Relaxed crystal structures

ScIrZn (Cmcm), relaxed in r2SCAN:
{"group": "Cmcm", "cell": {"a": 4.128, "b": 9.208, "c": 5.277}, "sites": [["Sc", "4c", 0, 0.2857, 0.25], ["Ir", "4c", 0, 0.59, 0.25], ["Zn", "4a", 0, 0, 0]]}

NiIr3Zn4 (Im-3m), relaxed in r2SCAN:
{"group": "Im-3m", "cell": {"a": 5.948}, "sites": [["Ni", "2a", 0, 0, 0], ["Ir", "6b", 0, 0.5, 0.5], ["Zn", "8c", 0.25, 0.25, 0.25]]}

NiIr3Zn4 (Im-3m), relaxed in revTPSS:
{"group": "Im-3m", "cell": {"a": 5.921}, "sites": [["Ni", "2a", 0, 0, 0], ["Ir", "6b", 0, 0.5, 0.5], ["Zn", "8c", 0.25, 0.25, 0.25]]}

Ir2Zn2Al (I4/mmm), relaxed in r2SCAN:
{"group": "I4/mmm", "cell": {"a": 3.003, "c": 14.924}, "sites": [["Al", "2a", 0, 0, 0], ["Ir", "4e", 0, 0, 0.4002], ["Zn", "4e", 0, 0, 0.2013]]}

Ir2Zn2B (Immm), relaxed in BEEF-vdW:
{"group": "Immm", "cell": {"a": 8.229, "b": 5.599, "c": 3.008}, "sites": [["B", "2a", 0, 0, 0], ["Zn", "4f", 0.2181, 0.5, 0], ["Ir", "4h", 0, 0.2535, 0.5]]}

Ir2Zn2B (Immm), relaxed in r2SCAN:
{"group": "Immm", "cell": {"a": 8.071, "b": 5.55, "c": 2.982}, "sites": [["B", "2a", 0, 0, 0], ["Zn", "4f", 0.2168, 0.5, 0], ["Ir", "4h", 0, 0.2539, 0.5]]}

CaIrZn (Cmcm), relaxed in r2SCAN:
{"group": "Cmcm", "cell": {"a": 4.153, "b": 10.176, "c": 5.496}, "sites": [["Ca", "4c", 0, 0.2749, 0.25], ["Ir", "4c", 0, 0.5513, 0.25], ["Zn", "4a", 0, 0, 0]]}

SrIrZn (Cmcm), relaxed in r2SCAN:
{"group": "Cmcm", "cell": {"a": 4.168, "b": 10.735, "c": 5.679}, "sites": [["Sr", "4c", 0, 0.2762, 0.25], ["Ir", "4c", 0, 0.548, 0.25], ["Zn", "4a", 0, 0, 0]]}

YIrZn (Cmcm), relaxed in r2SCAN:
{"group": "Cmcm", "cell": {"a": 4.123, "b": 9.906, "c": 5.538}, "sites": [["Y", "4c", 0, 0.2885, 0.25], ["Ir", "4c", 0, 0.5853, 0.25], ["Zn", "4a", 0, 0, 0]]}

YIrZn (Pnma), relaxed in r2SCAN:
{"group": "Pnma", "cell": {"a": 6.904, "b": 4.115, "c": 7.949}, "sites": [["Y", "4c", 0.0285, 0.25, 0.1853], ["Ir", "4c", 0.2648, 0.25, 0.8827], ["Zn", "4c", 0.1465, 0.25, 0.5679]]}
